Relaxed surfaces of LaIn3 (Pm-3m)

Miller indices refer to the conventional cell with roughly a = 4.8 Å. A slab's termination, or an adsorbate's site, needn't be the most stable one. Unless it was free, the lattice is the bulk crystal's, which may come from another functional.

A (111) slab (18 In and 6 La atoms), relaxed in r2SCAN:
24
Lattice="6.7412 0 0 3.3706 5.838 0 0 0 29.4004" pbc="T T F"
In 3.371 0.115 7.791
In 1.785 2.861 7.791
In 4.956 2.861 7.791
La 0 0 7.868
In 1.712 0.988 10.539
In 5.03 0.988 10.539
In 3.371 3.862 10.539
La 6.741 3.892 10.572
La 3.371 1.946 13.335
In 6.741 1.941 13.295
In 5.052 4.868 13.295
In 8.431 4.868 13.295
La 0 0 16.065
In 3.371 0.005 16.106
In 1.69 2.917 16.106
In 5.052 2.917 16.106
La 6.741 3.892 18.828
In 1.659 0.958 18.862
In 5.082 0.958 18.862
In 3.371 3.923 18.862
La 3.371 1.946 21.532
In 6.741 1.831 21.61
In 4.956 4.923 21.61
In 8.526 4.923 21.61

A (211) slab (21 In and 7 La atoms), relaxed in r2SCAN:
28
Lattice="6.7412 0 0 0 8.2562 0 0 0 29.2621" pbc="T T F"
In 6.618 7.201 8.649
La 6.619 2.426 8.839
In 3.248 2.731 8.794
In 1.745 5.175 9.622
In 4.751 5.173 9.623
La 3.25 8.119 10.619
In 6.62 0.246 11.282
In 1.644 2.741 11.658
In 4.856 2.741 11.659
In 3.249 5.467 12.594
La 6.62 5.485 12.627
In 1.67 8.184 13.731
In 4.829 8.184 13.731
La 3.25 2.752 14.631
In 6.62 2.752 14.631
In 1.67 5.577 15.531
In 4.829 5.577 15.531
La 6.62 0.019 16.635
In 3.249 0.037 16.668
In 1.644 2.763 17.604
In 4.856 2.763 17.603
In 6.62 5.258 17.98
La 3.25 5.642 18.643
In 1.745 0.329 19.64
In 4.751 0.331 19.639
La 6.619 3.078 20.423
In 3.248 2.773 20.468
In 6.618 6.559 20.613

A (110) slab (30 In and 10 La atoms), relaxed in r2SCAN:
40
Lattice="6.7412 0 0 0 9.5335 0 0 0 32.493" pbc="T T F"
In 1.802 7.15 8.074
In 4.939 7.15 8.074
In 3.371 4.835 9.388
In 3.371 9.465 9.388
La 0 4.77 9.557
La 0 9.53 9.557
In 1.737 2.383 11.055
In 5.004 2.383 11.055
In 1.73 7.15 11.217
In 5.011 7.15 11.217
La 3.371 0.028 12.884
In 0 0.062 12.857
In 0 4.705 12.857
La 3.371 4.739 12.884
In 1.702 2.383 14.581
In 5.04 2.383 14.581
In 1.683 7.15 14.564
In 5.058 7.15 14.564
La 0 0 16.246
In 3.371 0 16.246
La 0 4.767 16.246
In 3.371 4.767 16.246
In 1.683 2.383 17.929
In 5.058 2.383 17.929
In 1.702 7.15 17.912
In 5.04 7.15 17.912
In 0 4.829 19.636
La 3.371 4.794 19.609
In 0 9.472 19.636
La 3.371 9.506 19.609
In 1.73 2.383 21.276
In 5.011 2.383 21.276
In 1.737 7.15 21.438
In 5.004 7.15 21.438
La 0 0.003 22.935
La 0 4.764 22.935
In 3.371 0.069 23.104
In 3.371 4.698 23.104
In 1.802 2.383 24.419
In 4.939 2.383 24.419

A (100) slab (9 In and 3 La atoms), relaxed in r2SCAN with the first 4 atoms held:
12
Lattice="4.7667 0 0 0 4.7667 0 0 0 27.5569" pbc="T T F"
La 0 0 12.587
In 2.383 2.383 12.587
In 2.383 0 14.97
In 0 2.383 14.97
La 0 0 7.823
In 2.383 2.383 8.01
In 2.383 0 10.173
In 0 2.383 10.173
La 0 0 17.345
In 2.383 2.383 17.305
In 2.383 0 19.749
In 0 2.383 19.749
